Relaxed crystal structures

PbIn2O5 (Pnma), no spin, relaxed in r2SCAN:
{"group": "Pnma", "cell": {"a": 7.548, "b": 3.556, "c": 16.034}, "sites": [["In", "4c", 0.1966, 0.25, 0.1059], ["In", "4c", 0.4507, 0.75, 0.2479], ["Pb", "4c", 0.2035, 0.25, 0.427], ["O", "4c", 0.4118, 0.25, 0.3368], ["O", "4c", 0.3632, 0.25, 0.5385], ["O", "4c", 0.4813, 0.25, 0.1626], ["O", "4c", 0.1989, 0.75, 0.2001], ["O", "4c", 0.1175, 0.75, 0.4779]]}
